Relaxed structures from a DFT study of N on O's site at the threading screw (c-type) dislocation in ZnO (P63mc)

They can include metastable forms and reference structures, such as a clean host or a free molecule. Learned potentials proposed many of the starting structures, and made any amorphous part.

The host after the guest has left (336 O and 336 Zn atoms), relaxed in r2SCAN:
672
Lattice="17.7143 -19.567 2.6031 20.9673 19.567 -2.603 0 0 10.4225" pbc="T T T"
O 27.645 12.128 -1.486
O 18.022 12.126 -1.362
O 24.437 12.137 -1.288
O 16.396 14.917 -1.313
O 21.221 12.132 -1.245
O 19.595 14.963 -1.114
O 22.824 14.955 -1.08
Zn 14.75 10.24 -1.039
Zn 27.692 10.248 -0.914
Zn 16.39 7.48 -0.843
Zn 26.064 7.457 -0.786
Zn 17.993 10.248 -0.771
Zn 16.356 13.008 -0.809
O 21.191 17.761 -0.797
Zn 19.603 7.443 -0.663
Zn 21.22 10.248 -0.664
Zn 24.454 10.254 -0.712
Zn 26.083 13.045 -0.697
Zn 24.458 4.65 -0.555
Zn 17.985 4.652 -0.578
Zn 22.84 7.448 -0.645
Zn 22.836 13.047 -0.577
Zn 19.597 13.051 -0.613
Zn 21.219 4.657 -0.485
Zn 17.946 15.825 -0.47
Zn 21.207 15.832 -0.368
Zn 19.615 1.877 -0.239
Zn 22.84 1.875 -0.234
O 35.658 1.871 -0.238
O 5.133 4.654 -0.098
Zn 1.883 0.894 0.119
Zn 5.116 0.886 0.11
O 8.305 4.775 0.097
Zn 14.595 -0.891 0.184
Zn 8.314 0.842 0.2
Zn 37.332 0.885 0.175
O 32.458 1.918 0.234
O 9.767 2.125 0.183
O 34.107 4.699 0.229
O 29.076 -2.091 0.299
Zn 27.572 -0.857 0.251
Zn 34.13 0.8 0.37
O 9.995 7.465 0.431
Zn 16.347 -3.665 0.518
Zn 6.732 3.662 0.512
O 11.452 -4.644 0.62
Zn 26.045 -3.678 0.562
O 11.648 4.648 0.614
O 11.599 10.275 0.587
O 30.832 4.643 0.7
O 30.94 -4.664 0.757
Zn 11.538 1.539 0.762
O 13.214 7.472 0.801
Zn 13.129 -3.588 0.86
Zn 30.734 -1.314 0.902
Zn 9.829 3.921 0.937
Zn 8.285 6.579 0.868
O 29.24 7.451 0.908
O 14.805 10.29 0.942
Zn 27.609 -6.56 0.965
Zn 29.149 -3.894 1.044
Zn 32.586 3.796 1
O 8.275 -4.612 1.095
O 29.176 1.842 1.088
O 13.444 1.992 1.086
O 14.834 4.697 1.145
O 16.423 7.476 1.136
O 27.627 10.245 1.066
Zn 11.565 -6.495 1.245
O 9.954 -1.714 1.208
O 27.597 4.658 1.166
Zn 11.54 6.526 1.23
O 26.013 7.452 1.193
O 18.011 10.294 1.207
O 16.384 13.136 1.167
Zn 30.989 1.389 1.276
Zn 30.916 6.521 1.34
O 19.607 7.444 1.316
O 22.818 7.444 1.336
O 21.212 10.273 1.315
O 24.418 10.277 1.267
O 26.03 13.091 1.285
Zn 9.95 -9.317 1.381
Zn 30.849 -6.539 1.37
O 5.09 -4.613 1.415
O 32.532 -1.92 1.35
O 17.992 4.611 1.402
O 24.427 4.615 1.428
Zn 13.137 9.341 1.405
O 19.602 13.11 1.365
O 22.812 13.091 1.401
Zn 9.969 -3.69 1.513
O 21.209 4.617 1.496
Zn 29.301 9.322 1.536
O 17.962 15.929 1.505
Zn 8.346 -6.509 1.617
O 6.702 -1.812 1.59
O 26.069 1.798 1.622
Zn 29.278 3.782 1.573
Zn 14.726 12.148 1.587
O 21.191 15.897 1.61
O 16.356 1.766 1.664
O 19.594 1.802 1.743
O 22.837 1.803 1.748
Zn 13.148 3.825 1.663
Zn 14.753 6.586 1.666
Zn 27.677 6.553 1.71
Zn 16.361 9.353 1.724
Zn 32.407 -3.82 1.811
O 3.479 -1.81 1.76
O 35.626 -1.787 1.79
Zn 26.052 9.322 1.805
Zn 27.659 12.084 1.753
Zn 17.969 6.518 1.91
Zn 24.444 6.519 1.946
Zn 19.586 9.326 1.903
Zn 22.824 9.324 1.933
Zn 24.44 12.127 1.945
Zn 17.955 12.152 1.865
Zn 16.274 14.979 1.882
Zn 6.752 -3.743 2.013
Zn 16.335 3.719 1.998
Zn 26.068 3.731 2.033
Zn 21.208 6.523 2.009
Zn 21.196 12.127 1.986
O 17.929 -0.998 2.081
O 21.206 -0.987 2.069
O 24.471 -0.993 2.099
O 1.875 0.973 2.102
O 5.134 0.98 2.099
Zn 19.55 14.932 2.12
Zn 3.495 -3.737 2.189
O 14.563 -1.054 2.219
O 27.686 -0.982 2.243
O 8.358 1.01 2.202
O 37.3 0.973 2.158
Zn 19.582 3.729 2.176
Zn 22.827 3.728 2.185
Zn 22.812 14.914 2.151
Zn 8.255 -0.927 2.285
Zn 11.056 -0.642 2.268
Zn 14.636 0.953 2.287
Zn 27.698 0.961 2.267
O 19.584 -3.757 2.363
O 22.843 -3.756 2.386
O 34.03 0.94 2.351
Zn 21.159 17.697 2.418
O 19.597 -14.916 2.453
O 16.327 -3.758 2.497
Zn 33.903 -1.057 2.511
Zn 1.863 -0.958 2.514
Zn 5.112 -0.962 2.455
Zn 37.271 -0.969 2.537
Zn 17.964 0.942 2.452
Zn 21.212 0.944 2.48
Zn 24.464 0.948 2.452
O 6.755 3.754 2.502
O 16.343 -14.915 2.555
O 17.976 -12.13 2.639
O 21.219 -12.119 2.609
O 19.597 -9.327 2.643
O 17.973 -6.531 2.609
O 21.214 -6.53 2.557
O 26.103 -3.74 2.552
O 24.434 -12.07 2.732
O 22.83 -9.305 2.679
O 24.469 -6.528 2.662
O 11.548 1.118 2.708
O 14.745 -12.099 2.822
O 16.364 -9.334 2.757
O 14.729 -6.574 2.816
O 13.079 -3.801 2.848
Zn 16.295 -1.81 2.849
Zn 19.571 -1.833 2.793
Zn 22.828 -1.831 2.813
Zn 3.505 1.823 2.823
O 8.352 6.569 2.844
O 26.086 -9.309 2.875
O 27.703 -6.498 2.945
O 30.858 -0.527 2.889
Zn 6.721 1.823 2.925
O 9.953 3.848 2.888
Zn 17.993 -15.888 3.036
Zn 21.218 -15.891 3.007
O 13.109 -9.319 3.021
O 29.328 -3.688 2.991
Zn 26.053 -1.807 2.954
Zn 35.716 1.785 2.985
O 32.45 3.704 2.976
O 9.994 9.323 3.032
O 11.487 -12.116 3.138
Zn 17.979 -4.623 3.118
Zn 21.207 -4.625 3.061
Zn 24.442 -4.621 3.15
Zn 5.108 4.635 3.122
Zn 14.782 -15.905 3.215
Zn 19.609 -13.085 3.194
Zn 22.822 -13.081 3.24
Zn 19.603 -7.443 3.229
O 11.491 -6.509 3.226
Zn 9.822 1.918 3.231
O 11.602 6.496 3.212
Zn 16.387 -13.082 3.299
Zn 18.004 -10.273 3.306
Zn 21.214 -10.261 3.271
Zn 22.819 -7.424 3.26
Zn 14.777 -4.673 3.316
Zn 29.185 -1.752 3.281
O 30.784 0.944 3.251
O 30.854 6.476 3.324
Zn 24.416 -10.221 3.395
O 9.885 -9.312 3.362
Zn 16.4 -7.456 3.352
O 30.919 -6.455 3.355
Zn 13.193 -1.937 3.41
Zn 32.671 1.819 3.439
Zn 34.158 4.64 3.442
Zn 8.258 4.683 3.402
O 13.206 9.295 3.384
Zn 14.784 -10.242 3.493
Zn 26.035 -7.428 3.455
Zn 27.631 -4.603 3.472
O 9.761 -3.84 3.483
O 29.248 9.296 3.518
Zn 13.185 -13.024 3.557
Zn 13.169 -7.446 3.647
O 8.246 -6.549 3.598
O 13.145 3.584 3.631
O 29.233 3.667 3.567
O 14.79 6.458 3.64
Zn 9.928 7.451 3.649
O 14.817 12.112 3.562
Zn 27.645 -10.235 3.658
O 27.637 6.489 3.69
O 16.409 9.287 3.7
O 27.629 12.101 3.732
Zn 11.558 -10.252 3.797
Zn 29.245 -7.421 3.782
Zn 11.543 -4.621 3.818
O 32.444 -3.523 3.789
O 26.029 9.299 3.783
Zn 11.542 10.264 3.82
O 18.017 12.118 3.842
Zn 11.479 4.64 3.867
Zn 30.938 4.614 3.925
O 18.003 6.462 3.888
O 24.432 6.463 3.926
O 19.618 9.291 3.881
O 22.829 9.298 3.912
O 24.436 12.134 3.924
O 16.417 14.954 3.857
Zn 9.949 -7.452 4.013
Zn 30.792 -4.607 4.001
O 6.669 -3.651 4.003
O 11.342 -1.386 3.975
O 16.377 3.642 3.976
O 26.048 3.624 4.018
O 21.22 6.476 3.986
Zn 13.124 7.44 4.048
O 21.222 12.124 3.966
Zn 29.312 7.433 4.133
O 19.606 14.95 4.102
O 22.834 14.952 4.131
O 3.449 -3.675 4.169
O 19.598 3.67 4.153
O 22.824 3.664 4.163
Zn 14.749 10.242 4.173
O 8.168 -0.796 4.266
O 27.622 0.746 4.284
O 14.624 0.834 4.287
Zn 12.789 1.724 4.346
Zn 29.131 1.909 4.327
Zn 14.694 4.608 4.337
Zn 27.686 10.222 4.306
Zn 8.267 -4.763 4.377
Zn 9.55 -2.144 4.355
O 5.042 -0.882 4.435
O 17.948 0.884 4.429
O 24.44 0.86 4.433
Zn 27.676 4.664 4.387
Zn 16.352 7.431 4.363
Zn 26.063 7.444 4.427
Zn 17.978 10.238 4.43
Zn 16.36 13.046 4.366
O 21.214 17.758 4.401
O 1.819 -0.894 4.494
O 33.848 -0.872 4.496
O 37.229 -0.89 4.516
O 21.205 0.885 4.458
Zn 19.588 7.434 4.543
Zn 21.214 10.239 4.545
Zn 24.451 10.25 4.498
Zn 26.08 13.049 4.515
Zn 5.091 -4.653 4.641
Zn 17.945 4.634 4.635
Zn 22.836 7.439 4.566
Zn 19.593 13.038 4.594
Zn 22.835 13.043 4.632
Zn 21.208 4.647 4.724
Zn 24.462 4.633 4.657
Zn 17.963 15.823 4.734
O 16.359 -1.88 4.838
O 19.612 -1.878 4.775
O 22.89 -1.879 4.796
Zn 32.044 -1.803 4.755
O 3.508 1.869 4.805
Zn 16.253 1.85 4.795
Zn 21.216 15.83 4.834
Zn 6.664 -1.874 4.912
O 26.221 -1.871 4.942
Zn 35.549 -1.851 4.939
Zn 26.082 1.832 4.876
O 6.809 1.859 4.909
O 17.969 -15.821 5.016
O 21.221 -15.819 4.988
O 21.237 -4.649 5.041
Zn 3.449 -1.88 4.995
Zn 19.568 1.867 4.962
Zn 22.831 1.862 4.973
O 35.615 1.853 4.974
O 17.974 -4.652 5.098
O 24.517 -4.644 5.135
O 5.152 4.642 5.105
O 14.716 -15.845 5.196
O 19.603 -13.039 5.173
O 22.844 -13.026 5.221
O 19.605 -7.444 5.208
O 22.859 -7.427 5.24
O 29.717 -1.826 5.198
O 10.135 1.879 5.161
O 16.349 -13.045 5.279
O 17.989 -10.261 5.285
O 21.226 -10.235 5.25
O 16.384 -7.489 5.329
O 14.793 -4.774 5.296
Zn 17.991 -0.895 5.302
Zn 21.243 -0.908 5.295
Zn 24.521 -0.909 5.33
Zn 1.878 0.897 5.33
Zn 5.143 0.889 5.326
O 24.467 -10.212 5.372
O 26.118 -7.425 5.432
O 27.815 -4.605 5.447
O 13.327 -2.125 5.384
Zn 14.788 -0.85 5.402
Zn 27.909 -0.949 5.441
Zn 8.485 0.882 5.407
Zn 37.301 0.883 5.392
O 32.438 2.002 5.385
O 8.407 4.65 5.371
O 34.101 4.714 5.419
Zn 17.977 -17.745 5.455
O 13.113 -13.038 5.535
O 14.732 -10.244 5.473
O 13.101 -7.459 5.631
Zn 19.611 -3.68 5.595
Zn 22.855 -3.686 5.611
Zn 34.055 0.819 5.567
O 10.005 7.445 5.628
Zn 19.604 -14.942 5.684
Zn 16.372 -3.666 5.71
Zn 6.744 3.659 5.742
Zn 16.38 -14.948 5.785
Zn 21.212 -12.116 5.841
O 11.496 -10.266 5.778
O 29.345 -7.448 5.76
Zn 18 -6.482 5.836
Zn 21.22 -6.479 5.79
O 11.445 -4.644 5.816
Zn 26.099 -3.674 5.785
O 11.633 4.64 5.839
O 11.598 10.245 5.799
Zn 18 -12.138 5.873
Zn 19.607 -9.301 5.874
Zn 22.819 -9.281 5.915
Zn 24.453 -6.473 5.897
O 30.806 4.634 5.918
Zn 24.407 -12.086 5.977
Zn 16.405 -9.336 5.994
O 9.877 -7.465 5.996
O 30.996 -4.636 5.979
Zn 11.553 -1.541 5.965
O 13.201 7.44 6.024
Zn 14.788 -12.121 6.052
Zn 26.05 -9.285 6.102
Zn 14.814 -6.577 6.067
Zn 13.266 -3.921 6.135
Zn 9.958 3.584 6.08
Zn 8.333 6.492 6.061
O 29.236 7.465 6.115
Zn 27.685 -6.457 6.154
Zn 29.349 -3.542 6.182
Zn 32.595 3.843 6.241
O 14.807 10.249 6.151
Zn 13.166 -9.326 6.251
O 9.644 -1.993 6.298
Zn 30.88 1.611 6.335
O 29.028 1.947 6.302
O 14.811 4.609 6.309
O 16.408 7.435 6.339
O 27.645 10.284 6.285
O 16.442 13.017 6.347
Zn 11.561 -12.135 6.37
Zn 11.553 -6.522 6.428
O 8.254 -4.695 6.353
O 13.136 1.711 6.416
O 27.569 4.694 6.366
O 26.011 7.476 6.404
O 18.025 10.237 6.408
Zn 11.523 6.492 6.466
Zn 30.908 6.527 6.548
O 19.615 7.427 6.523
O 22.825 7.441 6.546
O 21.225 10.261 6.525
O 24.427 10.285 6.476
O 26.052 13.105 6.495
Zn 9.952 -9.335 6.592
Zn 30.858 -6.496 6.6
O 5.091 -4.608 6.621
O 17.992 4.611 6.618
O 24.432 4.61 6.638
Zn 13.137 9.312 6.614
O 19.626 13.079 6.574
O 22.833 13.088 6.611
O 32.476 -1.722 6.733
Zn 13.117 3.688 6.726
O 21.217 4.612 6.705
Zn 29.307 9.335 6.749
O 18.023 15.897 6.723
O 16.384 1.806 6.792
Zn 14.741 6.505 6.838
Zn 14.749 12.107 6.781
O 21.235 15.889 6.815
Zn 8.335 -6.585 6.866
Zn 9.943 -3.825 6.869
O 6.731 -1.769 6.885
O 35.704 -1.801 6.931
O 19.601 1.804 6.944
O 26.071 1.765 6.862
Zn 29.234 3.849 6.866
Zn 27.67 6.579 6.929
Zn 16.363 9.312 6.924
Zn 32.455 -3.726 6.957
O 3.491 -1.806 6.977
O 22.842 1.797 6.956
Zn 26.068 9.347 7.015
Zn 17.971 6.517 7.118
Zn 19.608 9.303 7.115
Zn 22.842 9.319 7.142
Zn 18.007 12.077 7.081
Zn 16.434 14.794 7.133
Zn 6.752 -3.723 7.213
Zn 16.334 3.737 7.219
Zn 26.073 3.713 7.235
Zn 21.217 6.516 7.217
Zn 24.454 6.517 7.153
Zn 21.228 12.112 7.197
Zn 24.468 12.134 7.154
O 17.969 -0.99 7.29
O 21.239 -0.989 7.278
O 24.524 -1.007 7.313
O 1.883 0.978 7.312
O 5.16 0.992 7.31
Zn 19.618 14.896 7.327
O 17.941 -17.699 7.438
Zn 3.501 -3.734 7.405
O 27.91 -1.111 7.449
O 14.743 -1.017 7.403
O 8.523 1.047 7.442
O 37.294 0.98 7.375
Zn 19.587 3.729 7.379
Zn 22.834 3.723 7.392
Zn 22.855 14.91 7.361
Zn 8.455 -0.961 7.506
Zn 12.027 0.643 7.473
Zn 14.831 0.922 7.488
Zn 27.696 0.872 7.472
O 19.603 -3.756 7.576
O 22.86 -3.765 7.591
Zn 17.974 0.952 7.647
O 34.014 1.023 7.555
Zn 21.254 17.679 7.644
O 19.599 -14.923 7.665
O 16.346 -3.759 7.7
Zn 1.877 -0.954 7.725
Zn 37.32 -0.963 7.743
Zn 5.125 -0.949 7.679
Zn 34.162 -0.945 7.688
Zn 31.344 -0.57 7.68
Zn 21.215 0.943 7.686
Zn 24.455 0.934 7.673
O 6.766 3.751 7.721
O 16.336 -14.922 7.766
O 21.227 -12.131 7.821
O 17.98 -6.538 7.816
O 21.221 -6.538 7.768
O 26.115 -3.776 7.761
O 17.977 -12.136 7.852
O 19.601 -9.334 7.854
O 22.84 -9.326 7.892
O 24.469 -6.539 7.874
O 11.55 -1.123 7.908
O 14.746 -12.096 8.029
O 24.468 -12.123 7.952
O 16.368 -9.336 7.971
O 14.748 -6.567 8.044
Zn 19.606 -1.831 8.008
Zn 22.862 -1.839 8.014
Zn 3.522 1.829 8.027
O 8.363 6.568 8.037
O 26.084 -9.336 8.079
O 27.707 -6.56 8.13
O 13.143 -3.852 8.088
Zn 16.381 -1.827 8.122
Zn 26.138 -1.833 8.096
Zn 6.794 1.804 8.074
O 10.01 3.795 8.068
Zn 17.989 -15.89 8.245
Zn 21.227 -15.891 8.217
O 13.108 -9.316 8.23
O 29.365 -3.777 8.173
O 30.846 1.2 8.225
Zn 35.721 1.826 8.2
O 32.493 3.807 8.211
O 9.981 9.311 8.244
Zn 18 -4.63 8.318
Zn 21.224 -4.631 8.271
Zn 5.119 4.622 8.344
Zn 14.766 -15.908 8.413
Zn 19.611 -13.09 8.406
O 11.483 -12.112 8.352
Zn 19.61 -7.449 8.439
O 11.492 -6.494 8.412
Zn 24.45 -4.631 8.373
Zn 13.276 -1.921 8.427
O 11.598 6.504 8.448
Zn 16.384 -13.086 8.509
Zn 22.83 -13.094 8.454
Zn 18.007 -10.279 8.52
Zn 21.217 -10.27 8.482
Zn 22.824 -7.442 8.471
Zn 8.314 4.67 8.539
O 30.849 6.503 8.528
Zn 24.427 -10.261 8.599
O 9.888 -9.291 8.573
Zn 16.416 -7.463 8.576
O 30.924 -6.514 8.58
Zn 14.841 -4.68 8.602
Zn 27.658 -4.664 8.619
Zn 9.894 1.932 8.629
O 13.204 9.306 8.595
Zn 14.784 -10.24 8.705
Zn 26.035 -7.454 8.652
Zn 29.249 -1.934 8.747
Zn 32.63 1.919 8.674
O 13.32 3.834 8.697
Zn 34.202 4.688 8.674
O 29.248 9.308 8.728
Zn 13.187 -13.015 8.769
Zn 13.169 -7.442 8.848
O 8.301 -6.457 8.841
O 9.948 -3.584 8.838
O 29.221 3.685 8.833
O 14.838 6.545 8.819
O 14.818 12.108 8.765
Zn 27.642 -10.261 8.865
O 32.628 -3.83 8.915
O 27.636 6.499 8.907
Zn 9.921 7.443 8.87
O 16.425 9.322 8.905
Zn 11.556 -10.246 9.012
Zn 29.242 -7.451 8.998
Zn 11.543 4.618 9.038
O 26.035 9.314 8.993
Zn 11.53 10.242 9.029
Zn 11.616 -4.637 9.069
Zn 30.931 4.642 9.133
O 18.017 6.476 9.1
O 24.433 6.477 9.133
O 19.625 9.298 9.095
O 22.831 9.305 9.122
Zn 9.968 -7.435 9.245
Zn 30.854 -4.649 9.191
O 6.714 -3.645 9.191
O 11.74 1.371 9.188
O 16.409 3.645 9.209
O 26.037 3.65 9.217
O 21.226 6.482 9.197
Zn 13.137 7.448 9.24
Zn 29.308 7.447 9.349
O 3.491 -3.676 9.384
O 31.063 -1.292 9.378
O 19.619 3.671 9.359
O 22.828 3.671 9.371
Zn 8.4 -4.607 9.544
O 8.474 -0.841 9.506
O 14.908 0.789 9.469
O 27.65 0.782 9.474
Zn 29.317 1.823 9.468
Zn 6.738 -7.428 9.562
Zn 10.319 -1.726 9.56
O 18.026 0.873 9.627
Zn 13.53 2.138 9.564
Zn 27.672 4.668 9.607
Zn 14.815 4.758 9.592
O 1.892 -0.898 9.705
O 5.147 -0.892 9.657
O 37.351 -0.892 9.724
O 34.21 -0.846 9.665
O 21.228 0.883 9.666
O 24.445 0.874 9.651
Zn 32.788 -2.152 9.822
Zn 5.148 -4.638 9.853
Zn 6.845 -1.856 10.015
O 19.564 -1.88 9.989
O 22.819 -1.891 9.995
O 3.499 1.874 10.009
O 16.27 -1.867 10.107
O 26.05 -1.905 10.079
O 6.742 1.875 10.064
Zn 16.412 1.868 10.113
Zn 26.095 1.866 10.053
O 17.976 -15.816 10.225
O 21.228 -15.815 10.196
Zn 3.533 -1.878 10.199
Zn 35.767 -1.916 10.24
O 21.203 -4.655 10.252
O 17.938 -4.646 10.302
O 14.73 -15.813 10.395
O 19.598 -13.034 10.384
O 22.838 -13.04 10.433
O 19.582 -7.441 10.419
O 22.831 -7.44 10.449
O 24.46 -4.662 10.353
O 12.941 -1.887 10.358
O 16.353 -13.031 10.489
O 17.973 -10.242 10.498
O 21.213 -10.24 10.461
Zn 17.938 -0.897 10.519
Zn 21.194 -0.906 10.507
Zn 24.421 -0.901 10.533
O 24.444 -10.237 10.575
O 26.059 -7.484 10.632
O 16.342 -7.441 10.552
O 27.65 -4.758 10.601
O 14.681 -4.653 10.572
Zn 17.983 -17.739 10.661
O 13.126 -13.001 10.745
O 14.73 -10.223 10.683
O 13.085 -7.446 10.828
Zn 19.582 -3.682 10.805
Zn 22.817 -3.687 10.827
Zn 19.611 -14.938 10.895
Zn 16.395 -14.933 10.995
O 11.494 -10.249 10.99
O 29.312 -7.466 10.982
Zn 21.202 -6.482 11
Zn 18 -12.123 11.083
Zn 21.212 -12.12 11.052
Zn 19.6 -9.298 11.086
Zn 22.809 -9.292 11.123
Zn 17.984 -6.473 11.053
Zn 24.426 -6.489 11.103
Zn 24.41 -12.111 11.176
Zn 16.392 -9.298 11.204
O 9.886 -7.444 11.221
Zn 14.8 -12.095 11.266
Zn 26.022 -9.329 11.316
Zn 14.759 -6.494 11.263
Zn 13.163 -9.305 11.462
Zn 11.561 -12.12 11.578
O 17.961 -17.691 12.642
